Relaxed structures from a DFT study of an adatom of Ti on free-standing monolayer SnS (puckered)

They can include metastable forms and reference structures, such as a clean host or a free molecule. Learned potentials proposed many of the starting structures, and made any amorphous part.

A slab (S50Sn50Ti, charge -2, net moment 2 μB), relaxed in r2SCAN+rVV10:
101
Lattice="19.7938 0 0 0 21.7673 0 0 0 19" pbc="T T F"
Sn 15.587 9.175 7.033
S 17.728 7.467 7.327
Sn 0.13 8.98 7.263
Sn 11.839 8.839 7.428
S 17.872 1.871 7.515
Sn 3.943 4.122 7.479
Sn 18.685 4.483 7.475
S 13.892 7.374 7.503
Sn 3.993 8.665 7.487
Sn 0.12 13.305 7.538
Sn 19.78 21.709 7.504
Sn 8.023 8.609 7.564
Sn 15.828 13.316 7.569
Sn 3.938 0.041 7.745
Sn 15.714 0.01 7.722
Sn 8.087 4.272 7.659
S 1.916 7.033 7.737
Sn 4.052 13.174 7.659
Sn 7.9 13.206 7.719
Sn 11.787 13.25 7.681
Sn 0.078 17.555 7.727
Sn 12.238 4.174 7.755
S 17.897 11.628 7.813
Sn 15.844 17.542 7.759
Sn 4.008 17.579 7.798
Sn 7.936 21.681 7.79
S 2.136 2.28 7.891
S 5.988 6.926 7.902
S 2.03 11.437 7.939
Sn 7.898 17.441 7.856
Sn 11.867 17.478 7.858
Sn 11.876 21.665 7.887
Sn 15.749 4.822 8.031
S 10.03 6.9 7.956
S 5.978 11.38 8.014
S 13.846 11.52 7.966
S 6.037 2.571 8.078
S 9.853 11.488 8.08
S 17.865 15.786 8.089
S 17.784 19.96 8.121
S 10.07 2.567 8.16
S 13.858 15.739 8.207
S 2.06 15.796 8.154
S 2.128 19.926 8.247
S 9.881 19.913 8.25
S 5.923 15.699 8.251
S 9.923 15.661 8.282
S 6.063 19.926 8.287
S 13.789 19.859 8.315
S 14.116 2.48 8.492
S 15.919 9.416 9.661
Sn 17.435 7.361 9.799
S 19.718 9.219 9.825
S 19.747 4.586 9.889
Sn 17.812 1.96 10.014
S 3.874 4.802 9.951
S 3.945 9.115 10.013
S 11.881 9.226 10.011
S 0.04 0.372 10.081
S 8.025 4.832 10.144
S 7.946 9.082 10.079
S 0.062 13.568 10.091
S 15.903 13.557 10.119
S 12.156 4.794 10.213
Sn 1.813 6.472 10.236
S 3.955 13.461 10.208
S 11.934 13.46 10.247
S 15.9 0.272 10.316
S 4.056 0.403 10.277
S 7.964 0.477 10.296
Sn 17.866 11.131 10.308
S 7.889 13.492 10.28
S 0.066 17.849 10.263
S 15.893 17.82 10.307
S 11.766 0.197 10.385
Sn 1.98 2.233 10.409
Sn 5.947 6.481 10.42
Sn 2.005 10.887 10.423
S 7.956 17.727 10.393
S 4.034 17.834 10.369
S 11.864 17.792 10.42
Ti 17.362 4.713 10.459
Sn 10.143 6.528 10.487
Sn 5.956 10.811 10.5
Sn 13.739 10.996 10.462
Sn 5.967 2.192 10.612
Sn 9.886 10.854 10.56
Sn 2.038 15.264 10.648
Sn 17.881 15.314 10.596
Sn 10.003 2.133 10.682
Sn 14.494 6.139 10.732
Sn 13.89 15.225 10.694
Sn 2.064 19.588 10.742
Sn 17.87 19.615 10.655
Sn 5.931 15.224 10.75
Sn 9.863 15.206 10.775
Sn 13.865 19.509 10.815
Sn 6.022 19.55 10.793
Sn 9.936 19.608 10.801
Sn 13.985 2.091 11.01
S 15.61 4.162 11.967

A slab (S50Sn50Ti, charge -2, net moment 2 μB), relaxed in r2SCAN+rVV10:
101
Lattice="19.7938 0 0 0 21.7673 0 0 0 19" pbc="T T F"
Sn 15.968 9.486 6.96
S 17.828 7.621 7.137
Sn 0.303 8.978 7.278
Sn 15.671 13.302 7.387
Sn 0.252 13.397 7.375
S 17.609 11.456 7.57
Sn 8.007 13.047 7.632
Sn 4.204 13.22 7.561
Sn 11.771 13.164 7.589
Sn 0.013 17.467 7.579
Sn 15.791 17.586 7.645
Sn 0.027 0.061 7.698
Sn 3.99 8.627 7.669
Sn 4.119 17.638 7.687
Sn 8.001 17.593 7.726
Sn 11.846 17.564 7.719
Sn 15.777 0.123 7.833
S 17.946 2.189 7.762
Sn 3.839 4.203 7.836
Sn 8.05 8.576 7.78
Sn 3.911 21.737 7.847
Sn 7.976 0.141 7.872
Sn 11.929 0.157 7.942
Sn 7.872 4.205 7.934
Sn 12.129 8.305 7.932
S 13.77 11.502 7.912
S 2.162 11.588 7.862
S 1.823 15.526 7.944
S 17.761 15.791 7.911
Sn 16.146 4.571 7.985
S 6.03 11.32 8.012
S 9.939 11.296 8.039
S 13.811 15.815 8.035
Sn 12.253 4.326 8.108
Sn 19.365 4.553 8.102
S 1.882 6.983 8.063
S 6.063 15.826 8.073
S 9.938 15.766 8.132
S 17.786 20.091 8.119
S 5.959 6.942 8.167
S 5.759 19.692 8.211
S 2.005 19.953 8.226
S 9.959 20.168 8.204
S 2.055 2.38 8.262
S 9.988 6.811 8.31
S 13.817 20.063 8.274
S 9.567 2.247 8.387
S 5.863 2.567 8.382
S 13.777 6.375 8.583
S 14.252 2.757 8.729
S 15.752 9.203 9.472
Sn 17.617 7.184 9.594
S 19.783 9.458 9.776
S 19.57 13.327 9.864
S 15.797 13.605 9.921
S 3.928 9.259 10.134
Sn 17.817 11.185 10.146
S 7.972 13.522 10.146
S 11.9 13.523 10.13
S 4.086 13.621 10.09
S 19.756 17.773 10.113
S 3.74 17.486 10.224
S 15.842 17.84 10.191
S 0.013 0.366 10.305
Sn 17.838 2.007 10.262
S 3.853 4.892 10.326
S 7.963 9.155 10.26
S 11.965 9.197 10.318
S 8.048 17.911 10.258
S 11.89 17.872 10.271
S 7.641 0.023 10.41
S 3.981 0.194 10.388
S 15.926 0.34 10.427
S 7.832 4.803 10.435
Sn 13.933 10.927 10.42
Sn 1.997 11.112 10.379
Sn 17.816 15.241 10.417
S 11.842 0.389 10.451
Sn 5.983 10.921 10.544
Sn 13.846 15.292 10.538
Sn 2.093 15.354 10.481
S 11.614 4.287 10.602
S 0.214 4.485 10.625
Sn 1.859 6.582 10.63
Sn 9.968 10.904 10.582
Sn 6.066 15.344 10.583
Sn 9.927 15.269 10.631
Sn 17.829 19.571 10.626
Ti 17.54 4.774 10.653
Sn 5.879 6.574 10.701
Sn 1.975 19.406 10.698
Sn 6.035 19.631 10.733
Sn 9.989 19.718 10.749
Sn 1.982 2.132 10.773
Sn 9.945 6.326 10.839
Sn 13.868 19.556 10.754
Sn 5.868 1.918 10.866
Sn 9.993 2.19 10.91
Sn 14.919 6.472 11.044
Sn 14.036 2.216 11.214
S 15.699 4.226 12.04

A slab (S50Sn50Ti, charge -2, net moment 2 μB), relaxed in HSE06:
101
Lattice="19.8228 0 0 0 22.1929 0 0 0 19" pbc="T T F"
Sn 15.881 9.62 7.033
S 17.815 7.79 7.091
Sn 0.284 9.115 7.242
Sn 15.649 13.484 7.297
Sn 0.209 13.626 7.283
Sn 4.192 13.442 7.445
Sn 19.792 17.725 7.437
S 17.546 11.617 7.467
Sn 7.984 13.263 7.513
Sn 11.738 13.408 7.475
Sn 15.796 17.892 7.538
Sn 4.125 17.971 7.53
Sn 3.967 8.756 7.635
Sn 11.864 17.907 7.594
Sn 8.024 17.952 7.566
Sn 0.029 0.054 7.657
S 17.953 2.364 7.748
Sn 8.06 8.712 7.743
S 2.148 11.832 7.719
S 1.767 15.787 7.734
Sn 3.924 22.107 7.733
Sn 15.807 0.127 7.799
Sn 8.012 0.161 7.77
Sn 3.861 4.258 7.799
S 13.715 11.744 7.801
S 17.745 16.079 7.752
Sn 11.968 0.189 7.884
Sn 7.861 4.251 7.897
Sn 16.185 4.571 7.886
Sn 12.141 8.426 7.93
S 6.013 11.538 7.883
S 9.915 11.533 7.917
S 9.945 16.126 7.935
S 13.82 16.141 7.858
S 6.074 16.194 7.857
S 1.86 7.111 8.022
S 5.718 20.054 8.003
S 1.951 20.381 8.036
S 17.804 20.54 7.991
S 10.004 20.625 8.031
Sn 12.282 4.445 8.115
Sn 19.529 4.586 8.096
S 5.96 7.092 8.09
S 13.859 20.51 8.139
S 2.078 2.442 8.178
S 9.557 2.283 8.274
S 5.863 2.601 8.292
S 9.99 6.934 8.27
S 13.788 6.497 8.603
S 14.292 2.883 8.686
Sn 17.809 7.086 9.437
S 15.706 9.453 9.543
S 19.798 9.672 9.714
S 19.566 13.579 9.762
S 15.776 13.867 9.82
Sn 17.789 11.365 10.039
S 7.956 13.846 10
S 4.087 13.945 9.951
S 11.861 13.86 9.994
S 3.684 17.819 10.049
S 19.75 18.113 9.961
S 3.91 9.467 10.074
S 15.855 18.202 10.076
S 8.066 18.311 10.085
S 11.912 18.254 10.134
Sn 17.874 2.017 10.237
S 7.95 9.371 10.199
Sn 1.967 11.334 10.235
S 3.989 0.126 10.265
S 0.009 0.397 10.251
S 3.87 4.993 10.282
S 11.933 9.416 10.266
Sn 13.898 11.171 10.322
Sn 17.813 15.485 10.252
Sn 2.067 15.653 10.272
S 7.629 22.16 10.293
S 11.863 0.421 10.387
S 15.961 0.385 10.383
S 7.806 4.88 10.391
Sn 5.961 11.13 10.413
Sn 9.905 15.605 10.433
Sn 13.833 15.589 10.358
Sn 6.058 15.673 10.365
Sn 9.948 11.126 10.459
Sn 1.941 19.743 10.498
Sn 17.843 19.916 10.471
Sn 6.024 19.997 10.528
S 11.567 4.325 10.58
S 0.299 4.459 10.626
Sn 1.837 6.632 10.582
Sn 5.879 6.676 10.617
Sn 13.888 19.931 10.603
Sn 10.004 20.107 10.563
Sn 2.012 2.138 10.677
Ti 17.633 4.769 10.654
Sn 5.858 1.851 10.752
Sn 9.997 2.183 10.799
Sn 9.923 6.379 10.786
Sn 15.073 6.706 10.941
Sn 14.106 2.346 11.176
S 15.693 4.367 11.967

A slab (S50Sn50Ti, net moment 2 μB), relaxed in r2SCAN+rVV10:
101
Lattice="19.7938 0 0 0 21.7673 0 0 0 19" pbc="T T F"
Sn 0.096 0.109 7.231
Sn 15.726 0.092 7.223
S 17.812 20.174 7.223
Sn 3.986 4.376 7.344
Sn 7.925 4.379 7.335
Sn 11.854 4.357 7.343
Sn -0.001 4.463 7.299
Sn 15.824 4.455 7.297
Sn 4.001 8.727 7.441
Sn 4.018 21.745 7.382
Sn 7.898 21.669 7.442
Sn 11.806 21.733 7.376
Sn 7.933 8.62 7.493
Sn 11.86 8.737 7.471
Sn 0.014 8.775 7.49
Sn 15.82 8.783 7.484
S 1.939 2.637 7.714
S 13.894 2.617 7.714
S 17.81 2.717 7.666
Sn 3.993 13.033 7.749
Sn 7.927 13.122 7.711
Sn 11.873 13.086 7.717
Sn 16.033 17.142 7.736
Sn 19.646 17.113 7.706
Sn 7.876 17.369 7.73
S 5.945 2.643 7.783
S 9.903 2.613 7.776
S 5.972 6.842 7.816
S 9.927 6.866 7.827
S 2.005 7.007 7.82
S 13.836 7.006 7.825
S 17.802 7.01 7.827
Sn 0.07 12.944 7.763
Sn 15.842 13.054 7.833
Sn 3.823 17.356 7.829
Sn 11.951 17.407 7.755
S 2.005 20.11 7.858
S 13.826 20.075 7.851
S 2.093 11.151 7.981
S 6.005 11.312 8.018
S 13.805 11.283 8.013
S 5.911 19.969 7.977
S 9.888 19.973 7.962
S 17.817 11.261 8.097
S 9.884 11.366 8.055
S 5.852 15.683 8.234
S 9.929 15.705 8.196
S 13.969 15.689 8.329
S 1.825 15.648 8.473
S 17.86 15.575 8.791
Ti 17.801 20.346 9.539
S 16.042 0.372 9.772
S 19.56 0.382 9.775
S 15.831 4.819 9.835
S 19.789 4.833 9.838
S 7.911 0.494 9.929
S 11.88 0.54 9.884
S 3.958 0.57 9.891
S 3.878 4.698 9.898
S 7.941 4.743 9.882
S 11.963 4.684 9.896
S 16.063 18.526 9.919
S 19.553 18.568 9.864
S 0.016 9.04 10.042
S 4.084 8.962 9.97
S 7.942 8.965 10.031
S 11.824 9.022 9.999
S 15.806 9.072 10.033
Sn 17.802 2.326 10.205
Sn 2.073 2.395 10.235
Sn 13.762 2.37 10.235
S 7.899 17.918 10.231
S 11.94 18.017 10.23
Sn 5.987 2.276 10.326
Sn 9.849 2.262 10.318
Sn 1.961 6.578 10.346
Sn 13.873 6.564 10.348
Sn 17.809 6.562 10.347
S 0.185 12.941 10.289
S 3.97 13.316 10.287
S 7.915 13.503 10.261
S 11.874 13.462 10.276
S 3.851 18.032 10.283
Sn 5.928 6.507 10.351
Sn 9.916 6.487 10.358
S 15.717 13.16 10.363
Sn 13.804 19.942 10.428
Sn 1.997 19.965 10.437
Sn 9.901 10.714 10.541
Sn 5.924 10.754 10.523
Sn 5.914 19.673 10.547
Sn 9.883 19.67 10.53
Sn 1.985 10.832 10.55
Sn 17.826 10.782 10.617
Sn 13.904 10.887 10.556
Sn 5.844 15.11 10.733
Sn 9.892 15.219 10.704
Sn 13.95 15.014 10.809
Sn 1.61 15.008 10.949
Sn 18.19 15.355 11.372
Sn 17.839 18.303 11.777

A slab (S50Sn50Ti, net moment 2 μB), relaxed in HSE06:
101
Lattice="19.8228 0 0 0 22.1929 0 0 0 19" pbc="T T F"
S 17.866 20.591 7.148
Sn 0.135 0.113 7.213
Sn 15.72 0.119 7.169
Sn 11.873 4.424 7.242
Sn 15.862 4.498 7.216
Sn 0.005 4.546 7.26
Sn 3.988 4.48 7.29
Sn 7.924 4.507 7.266
Sn 4.04 -0.002 7.416
Sn 11.767 0 7.353
Sn 7.969 8.73 7.387
Sn 3.993 8.943 7.412
Sn 11.91 8.871 7.356
Sn 15.852 8.953 7.422
Sn 7.886 22.082 7.42
Sn 0.006 8.981 7.472
S 13.95 2.649 7.579
S 1.94 2.725 7.636
S 17.861 2.775 7.573
S 10.009 6.972 7.637
S 9.887 2.729 7.655
S 5.952 2.76 7.691
S 5.944 7.018 7.677
S 13.878 7.149 7.681
S 2.005 7.207 7.735
S 17.832 7.195 7.719
Sn 11.882 13.334 7.691
Sn 7.966 13.365 7.681
Sn 16 17.551 7.75
Sn 4.041 13.221 7.79
Sn 15.864 13.314 7.841
Sn 19.743 17.516 7.844
Sn 7.843 17.708 7.816
Sn 11.956 17.771 7.789
S 13.805 20.555 7.787
S 6.088 11.507 7.895
S 9.896 11.592 7.948
S 13.829 11.56 7.922
Sn 0.083 13.199 7.851
S 9.874 20.396 7.921
S 2.032 20.555 7.881
S 2.088 11.399 7.979
S 17.842 11.515 8.049
Sn 3.781 17.661 8.006
S 5.909 20.396 7.979
S 9.936 16.073 8.185
S 5.819 15.998 8.318
S 13.977 16.043 8.341
S 1.786 15.975 8.714
S 17.858 16.008 8.756
Ti 17.828 20.775 9.422
S 16.095 0.347 9.699
S 19.559 0.362 9.736
S 15.866 4.931 9.743
S 11.86 0.655 9.838
S 12.038 4.724 9.784
S 3.857 4.818 9.841
S 7.946 4.951 9.798
S 19.813 4.982 9.789
S 7.919 0.582 9.879
S 3.981 0.691 9.902
S 8.049 8.972 9.924
S 4.123 9.204 9.929
S 11.866 9.209 9.878
S 16.068 18.986 9.917
S 19.816 9.235 10.022
S 15.798 9.258 9.963
S 19.552 19.02 9.991
Sn 17.819 2.313 10.096
Sn 13.718 2.546 10.112
Sn 6.02 2.384 10.231
Sn 9.845 2.374 10.199
Sn 2.143 2.584 10.159
Sn 13.893 6.649 10.196
Sn 1.948 6.727 10.243
Sn 5.956 6.726 10.213
Sn 9.877 6.743 10.185
Sn 17.82 6.704 10.227
S 11.867 13.707 10.245
S 7.981 13.756 10.236
S 11.955 18.474 10.235
S 4.162 13.311 10.33
S 7.908 18.327 10.291
Sn 9.909 10.84 10.408
Sn 5.895 11.071 10.424
Sn 13.906 11.073 10.448
S 0.17 13.106 10.373
S 15.721 13.415 10.363
S 3.862 18.515 10.395
Sn 13.8 20.434 10.36
Sn 1.966 11.028 10.545
Sn 9.884 20.099 10.49
Sn 2.008 20.461 10.455
Sn 17.819 10.966 10.556
Sn 5.946 20.117 10.551
Sn 9.928 15.489 10.668
Sn 13.949 15.24 10.793
Sn 5.88 15.258 10.771
Sn 1.342 15.267 11.154
Sn 18.177 15.846 11.298
Sn 17.754 18.701 11.852

A slab (S50Sn50Ti, charge +2, net moment 2 μB), relaxed in HSE06:
101
Lattice="19.8228 0 0 0 22.1929 0 0 0 19" pbc="T T F"
Sn 3.995 4.413 7.75
Sn 7.92 8.84 7.703
Sn 4.006 8.914 7.735
Sn 11.835 8.907 7.736
Sn 0.058 8.955 7.685
Sn 15.78 8.953 7.676
Sn 3.975 13.289 7.696
Sn 7.926 13.345 7.684
Sn 11.868 13.291 7.7
Sn 0.007 13.35 7.669
Sn 15.831 13.353 7.672
Sn 3.946 17.723 7.719
Sn 11.897 17.731 7.726
Sn 15.841 17.73 7.711
Sn 19.821 17.726 7.707
Sn 7.916 22.108 7.736
Sn 19.811 22.143 7.748
Sn 0.076 4.428 7.793
Sn 7.921 4.403 7.752
Sn 11.847 4.408 7.761
Sn 15.769 4.445 7.847
Sn 7.92 17.688 7.757
Sn 3.976 22.143 7.757
Sn 11.859 22.142 7.762
Sn 15.852 22.152 7.758
S 17.822 7.21 8.045
S 2.005 2.644 8.13
S 17.837 2.746 8.09
S 1.94 11.532 8.106
S 13.896 11.538 8.109
S 5.97 11.604 8.115
S 9.879 11.598 8.117
S 17.831 11.622 8.056
S 5.888 15.949 8.127
S 1.974 15.978 8.116
S 9.953 15.961 8.132
S 13.866 15.98 8.122
S 17.83 15.99 8.087
S 5.948 20.368 8.148
S 9.883 20.363 8.142
S 13.835 2.65 8.16
S 5.942 2.674 8.158
S 9.896 2.671 8.164
S 5.931 7.134 8.153
S 9.906 7.133 8.155
S 1.999 7.213 8.17
S 13.846 7.201 8.163
S 1.952 20.442 8.166
S 13.891 20.448 8.173
S 17.83 20.413 8.156
S 7.921 9.344 10.23
S 7.925 13.831 10.233
S 15.864 13.793 10.213
S 19.799 13.795 10.209
S 19.817 18.163 10.249
S 3.97 0.424 10.283
S 7.915 0.415 10.267
S 11.855 0.408 10.285
S 15.888 0.494 10.32
S 19.785 0.482 10.308
S 0.199 4.917 10.34
S 3.972 4.924 10.282
S 7.917 4.902 10.286
S 11.861 4.93 10.291
S 15.966 9.371 10.259
S 19.691 9.363 10.269
S 4.003 9.47 10.267
S 11.845 9.456 10.271
S 3.893 13.689 10.254
S 11.944 13.695 10.257
S 7.916 18.109 10.295
S 3.94 18.19 10.26
S 11.901 18.199 10.266
S 15.847 18.167 10.253
S 15.609 4.855 10.411
Sn 17.842 2.069 10.518
Sn 17.833 7.612 10.503
Sn 2.185 11.338 10.632
Sn 13.667 11.321 10.634
Sn 17.828 11.353 10.59
Sn 1.958 15.529 10.64
Sn 13.881 15.527 10.646
Sn 17.832 15.567 10.621
Sn 9.881 2.143 10.689
Sn 2.032 2.228 10.664
Sn 5.953 2.153 10.684
Sn 13.805 2.222 10.695
Sn 5.97 6.643 10.681
Sn 9.861 6.646 10.685
Sn 2.101 6.743 10.697
Sn 13.736 6.743 10.691
Sn 6.024 11.13 10.654
Sn 9.824 11.123 10.655
Sn 5.936 15.517 10.651
Sn 9.911 15.517 10.657
Sn 1.978 19.902 10.685
Sn 5.945 19.901 10.675
Sn 9.893 19.911 10.671
Sn 13.864 19.908 10.692
Sn 17.833 19.881 10.676
Ti 17.838 4.853 11.331

A slab (S50Sn50Ti, charge +2, net moment 2 μB), relaxed in HSE06:
101
Lattice="19.8228 0 0 0 22.1929 0 0 0 19" pbc="T T F"
Sn 7.93 4.391 7.709
Sn 0.071 4.508 7.679
Sn 4.019 4.464 7.735
Sn 11.844 4.458 7.737
Sn 15.79 4.508 7.673
Sn 3.986 8.841 7.717
Sn 11.877 8.841 7.72
Sn 0.021 8.907 7.684
Sn 7.936 8.895 7.707
Sn 15.838 8.909 7.685
Sn 0.009 13.275 7.726
Sn 3.958 13.272 7.744
Sn 11.904 13.277 7.747
Sn 15.85 13.277 7.728
Sn 7.927 17.651 7.748
Sn 4.007 22.15 7.746
Sn 7.932 22.139 7.748
Sn 7.93 13.235 7.785
Sn 0 17.682 7.751
Sn 3.989 17.685 7.767
Sn 11.868 17.685 7.769
Sn 15.859 17.691 7.759
Sn 11.855 22.148 7.754
Sn 0.085 22.157 7.784
Sn 15.781 22.18 7.838
S 17.834 2.767 8.039
S 1.951 7.084 8.121
S 9.888 7.147 8.134
S 13.906 7.088 8.122
S 5.98 7.155 8.132
S 17.841 7.181 8.058
S 1.986 11.528 8.139
S 13.874 11.529 8.142
S 17.841 11.539 8.107
S 2.018 20.378 8.125
S 17.847 20.476 8.087
S 5.942 2.682 8.151
S 9.917 2.682 8.153
S 2.01 2.764 8.159
S 13.857 2.753 8.154
S 5.899 11.497 8.156
S 9.962 11.506 8.159
S 5.961 15.911 8.167
S 9.893 15.907 8.16
S 1.963 15.985 8.181
S 13.899 15.99 8.185
S 17.839 15.955 8.163
S 5.953 20.411 8.158
S 9.908 20.409 8.164
S 13.846 20.388 8.152
S 7.931 4.886 10.239
S 15.874 9.341 10.229
S 19.808 9.342 10.227
S 7.928 0.448 10.28
S 0.21 0.461 10.328
S 3.979 0.472 10.276
S 11.876 0.479 10.284
S 15.977 4.921 10.257
S 19.702 4.917 10.262
S 4.012 5.008 10.27
S 11.858 4.996 10.274
S 3.903 9.236 10.276
S 11.957 9.24 10.278
S 7.935 9.374 10.259
S 0.002 13.714 10.268
S 3.949 13.742 10.285
S 7.928 13.659 10.322
S 11.912 13.749 10.288
S 15.858 13.716 10.269
S 3.982 18.167 10.29
S 7.927 18.162 10.277
S 11.868 18.152 10.29
S 15.896 18.234 10.318
S 19.796 18.222 10.309
S 15.624 0.404 10.4
Sn 17.843 3.159 10.499
Sn 17.85 19.806 10.519
Sn 2.19 6.87 10.645
Sn 13.68 6.86 10.646
Sn 17.84 6.909 10.59
Sn 17.841 11.115 10.641
Sn 5.981 2.188 10.678
Sn 9.872 2.19 10.682
Sn 2.108 2.291 10.687
Sn 13.751 2.293 10.682
Sn 6.031 6.668 10.668
Sn 9.836 6.661 10.669
Sn 1.968 11.074 10.663
Sn 5.944 11.056 10.679
Sn 9.923 11.057 10.683
Sn 13.892 11.074 10.665
Sn 17.842 15.434 10.687
Sn 1.986 15.454 10.703
Sn 5.955 15.453 10.696
Sn 9.905 15.462 10.692
Sn 13.875 15.458 10.707
Sn 5.965 19.9 10.688
Sn 9.895 19.89 10.691
Sn 2.041 19.972 10.662
Sn 13.816 19.969 10.689
Ti 17.852 0.401 11.327

A slab (S50Sn50Ti, charge +1, net moment 3 μB), relaxed in HSE06:
101
Lattice="19.8228 0 0 0 22.1929 0 0 0 19" pbc="T T F"
Sn 3.954 8.848 7.646
Sn 11.906 8.848 7.645
Sn 0.023 8.904 7.585
Sn 7.93 8.89 7.63
Sn 15.837 8.903 7.585
Sn 0.007 13.311 7.629
Sn 3.963 13.294 7.638
Sn 11.898 13.293 7.638
Sn 15.853 13.311 7.629
Sn 0.257 22.187 7.646
Sn 15.602 22.186 7.647
Sn 15.913 4.343 7.669
Sn 19.769 4.343 7.669
Sn 7.93 4.432 7.667
Sn 3.973 4.466 7.685
Sn 11.886 4.466 7.686
Sn 7.93 13.282 7.684
Sn 7.93 17.647 7.673
Sn 3.995 17.728 7.682
Sn 11.865 17.728 7.682
Sn 15.884 17.762 7.705
Sn 19.799 17.763 7.704
Sn 4.047 22.15 7.718
Sn 11.812 22.15 7.718
Sn 7.93 22.178 7.719
S 17.841 2.527 7.844
S 1.947 7.101 8.044
S 13.913 7.101 8.044
S 5.958 7.154 8.047
S 9.902 7.154 8.047
S 17.841 7.204 7.959
S 5.907 11.537 8.043
S 9.953 11.537 8.043
S 1.982 11.563 8.032
S 13.879 11.563 8.032
S 17.841 11.575 7.993
S 1.938 16.058 8.05
S 13.922 16.058 8.05
S 1.984 2.728 8.129
S 5.94 2.72 8.099
S 9.92 2.72 8.099
S 13.875 2.729 8.129
S 5.968 15.913 8.069
S 9.892 15.914 8.069
S 17.842 15.995 8.079
S 2.12 20.322 8.063
S 13.739 20.321 8.063
S 5.983 20.421 8.112
S 9.877 20.421 8.112
S 17.841 20.915 8.368
Ti 17.84 1.085 9.815
S 15.873 9.375 10.12
S 19.81 9.375 10.12
S 0.307 0.385 10.211
S 15.551 0.383 10.212
S 4.015 0.483 10.24
S 7.93 0.486 10.241
S 11.844 0.483 10.24
S 7.93 4.94 10.187
S 3.976 5.005 10.208
S 11.883 5.005 10.208
S 15.998 4.951 10.203
S 19.684 4.952 10.203
S 3.914 9.292 10.183
S 11.946 9.291 10.183
S 7.93 9.383 10.166
S 7.93 13.679 10.218
S 0.001 13.762 10.163
S 3.929 13.781 10.168
S 11.932 13.782 10.168
S 15.859 13.761 10.163
S 4.01 18.138 10.213
S 7.93 18.146 10.205
S 11.85 18.138 10.213
S 15.887 18.271 10.231
S 19.796 18.269 10.231
Sn 17.841 6.944 10.494
Sn 17.842 11.138 10.521
Sn 5.976 2.226 10.625
Sn 9.883 2.227 10.625
Sn 5.987 6.699 10.581
Sn 9.872 6.699 10.581
Sn 2.073 6.786 10.57
Sn 13.786 6.787 10.57
Sn 1.976 11.1 10.554
Sn 5.932 11.079 10.565
Sn 9.928 11.079 10.564
Sn 13.883 11.1 10.554
Sn 1.973 15.515 10.575
Sn 5.952 15.467 10.593
Sn 9.909 15.467 10.593
Sn 13.887 15.515 10.575
Sn 17.841 15.476 10.591
Sn 2.038 19.949 10.603
Sn 5.968 19.877 10.631
Sn 9.892 19.877 10.631
Sn 13.821 19.95 10.604
Sn 2.075 2.233 10.657
Sn 13.784 2.232 10.657
Sn 17.842 19.903 10.777
Sn 17.841 3.495 11.415

A slab (S50Sn50Ti, net moment 2 μB), relaxed in HSE06:
101
Lattice="19.8228 0 0 0 22.1929 0 0 0 19" pbc="T T F"
Sn 0.177 9.124 7.102
Sn 15.97 9.175 7.122
Sn 0.205 13.492 7.085
Sn 4.24 13.455 7.116
Sn 19.761 17.586 7.095
Sn 19.793 22.127 7.142
Sn 19.757 4.415 7.204
Sn 4.047 8.864 7.226
Sn 15.723 13.231 7.176
Sn 8.033 13.252 7.2
Sn 11.843 13.258 7.25
Sn 15.801 17.733 7.174
Sn 11.914 17.808 7.224
Sn 4.129 17.913 7.159
Sn 8.097 17.92 7.194
Sn 3.87 22.041 7.225
Sn 15.817 0.021 7.258
Sn 8.029 0.187 7.281
Sn 11.994 0.156 7.336
S 17.925 2.513 7.29
Sn 3.913 4.479 7.298
Sn 8.017 8.741 7.334
Sn 7.866 4.293 7.361
Sn 12.161 4.465 7.522
Sn 11.983 8.574 7.457
S 17.513 11.3 7.49
S 2.231 11.818 7.469
S 1.717 15.648 7.457
S 17.741 15.944 7.501
S 6.128 16.219 7.528
S 17.797 20.451 7.536
S 1.915 2.748 7.608
Sn 16.023 4.673 7.604
S 1.97 7.215 7.588
S 17.964 7.526 7.578
S 9.935 11.474 7.641
S 6.054 11.553 7.595
S 13.829 16.016 7.58
S 9.965 16.08 7.625
S 5.624 20.1 7.579
S 1.907 20.342 7.591
S 10.011 20.65 7.591
S 9.574 2.309 7.746
S 5.814 2.683 7.71
S 5.956 7.084 7.679
S 13.774 11.523 7.675
S 13.883 20.475 7.665
S 13.752 6.576 7.806
S 9.95 6.965 7.82
S 14.204 2.906 8.082
S 0.23 9.728 9.601
S 19.55 13.481 9.607
S 4.171 13.995 9.631
S 19.748 18.097 9.615
S 0 0.394 9.71
S 3.806 0.428 9.746
S 19.601 5.062 9.732
S 15.572 9.089 9.671
S 4.002 9.411 9.728
S 7.992 13.833 9.696
S 15.784 13.777 9.688
S 3.675 17.815 9.682
S 15.854 18.182 9.702
S 11.912 18.297 9.749
S 8.055 18.425 9.714
S 7.552 0.081 9.801
S 15.969 0.395 9.828
S 11.942 0.501 9.844
Sn 17.89 2.02 9.76
S 3.822 4.99 9.816
S 7.942 9.296 9.834
S 11.88 13.785 9.767
S 7.817 4.834 9.883
S 11.867 9.294 9.924
S 11.623 4.412 10.028
Sn 2.213 11.374 10.008
Sn 18.004 11.374 10.013
Sn 17.796 15.446 10.028
Sn 2.141 15.655 9.995
Sn 1.922 2.221 10.115
Sn 1.878 6.799 10.103
Sn 17.814 7.541 10.121
Sn 6.022 11.092 10.123
Sn 13.847 15.537 10.102
Sn 9.942 15.557 10.136
Sn 6.127 15.697 10.051
Sn 1.917 19.742 10.085
Sn 17.834 19.89 10.059
Sn 6.053 20.079 10.108
Sn 10.034 20.168 10.133
Sn 5.828 2.047 10.203
Sn 5.893 6.632 10.209
Sn 9.909 11.038 10.183
Sn 13.795 11.037 10.204
Sn 13.905 19.95 10.166
Sn 10.04 2.252 10.274
Sn 9.896 6.388 10.343
Sn 14.577 6.585 10.29
Ti 17.205 4.68 10.379
Sn 14.086 2.249 10.597
S 15.724 4.157 11.915
